Relaxed point defects in Pd6Ag3Te (P21/m)

Each is one defect in a periodic cell, named by the atoms that it adds and removes. Nearby atoms may have rearranged, and its site needn't be the most stable one. Unless it was free, the lattice is the bulk crystal's, which may come from another functional.

One interstitial Ne atom (Ag24NePd48Te8), relaxed in r2SCAN with the lattice free:
81
Lattice="8.9479 8.2131 -0.0581 -0.5946 -8.2131 9.1008 16.7066 -16.4262 18.0853" pbc="T T T"
Pd 1.039 -1.036 1.866
Ag 7.328 3.092 2.66
Pd 4.591 -1.019 3.61
Pd 0.126 -3.08 3.652
Ag 6.397 1.058 4.409
Ag 10.825 3.094 4.531
Pd 8.205 -1.012 5.327
Pd 3.69 -3.08 5.425
Pd 5.534 -5.15 6.128
Pd 5.534 -1.011 6.128
Ag 9.923 0.994 6.275
Pd 7.51 -3.08 7.04
Pd 2.743 -5.265 7.25
Pd 11.764 -1 7.347
Te 5.096 -3.08 7.61
Te 13.653 1.057 7.73
Ag 8.925 -5.161 8.099
Ag 8.925 -1 8.099
Pd 6.12 -5.108 8.992
Pd 10.584 -3.08 9.045
Pd 14.977 -0.993 8.968
Pd 1.621 -7.17 9.117
Ag 7.813 -3.08 9.929
Ag 7.757 -7.165 9.95
Te 2.963 -9.24 10.319
Te 11.911 -5.134 10.261
Pd 4.91 -7.13 10.717
Pd 13.725 -3.08 10.685
Pd 9.393 -5.125 10.908
Pd 9.342 -9.18 10.99
Ag 15.619 -5.202 11.726
Ag 6.672 -9.172 11.784
Pd 11.116 -7.156 11.902
Pd 11.125 -3.08 11.892
Pd 8.505 -11.294 12.717
Pd 12.981 -9.258 12.698
Pd 8.467 -7.144 12.698
Pd 12.944 -5.142 12.653
Ag 5.814 -11.294 13.464
Ag 14.75 -7.219 13.452
Ag 10.279 -9.243 13.642
Ag 19.227 -5.131 13.584
Pd 12.086 -11.294 14.416
Pd 16.52 -9.256 14.431
Pd 12.055 -7.203 14.42
Pd 16.559 -5.148 14.37
Pd 13.875 -13.35 15.261
Pd 13.875 -9.237 15.261
Ag 18.276 -7.155 15.318
Ag 9.478 -11.294 15.383
Pd 15.61 -11.294 16.232
Pd 20.045 -9.108 16.234
Pd 15.583 -7.139 16.157
Pd 11.17 -13.374 16.447
Te 13.07 -11.294 16.822
Te 22.006 -7.218 16.772
Ag 17.163 -13.468 17.129
Ag 17.163 -9.119 17.129
Pd 20.293 -11.293 17.866
Pd 23.422 -9.266 17.977
Pd 14.382 -13.381 18.069
Pd 9.975 -15.418 18.159
Ne 18.002 -11.293 18.247
Ag 16.111 -15.422 18.993
Ag 15.792 -11.294 19.205
Te 20.262 -13.438 19.406
Te 11.314 -17.362 19.464
Pd 13.264 -15.457 19.76
Pd 22.326 -11.293 19.81
Pd 17.696 -13.407 20.033
Ag 15.087 -17.466 20.804
Pd 19.469 -15.431 20.944
Pd 19.51 -11.293 20.865
Pd 16.82 -15.443 21.741
Pd 21.335 -13.329 21.74
Ag 14.191 -19.507 22.602
Ag 18.583 -17.468 22.674
Pd 20.408 -15.384 23.462
Pd 24.873 -13.331 23.473
Ag 17.724 -19.507 24.484
Pd 23.936 -15.448 25.2
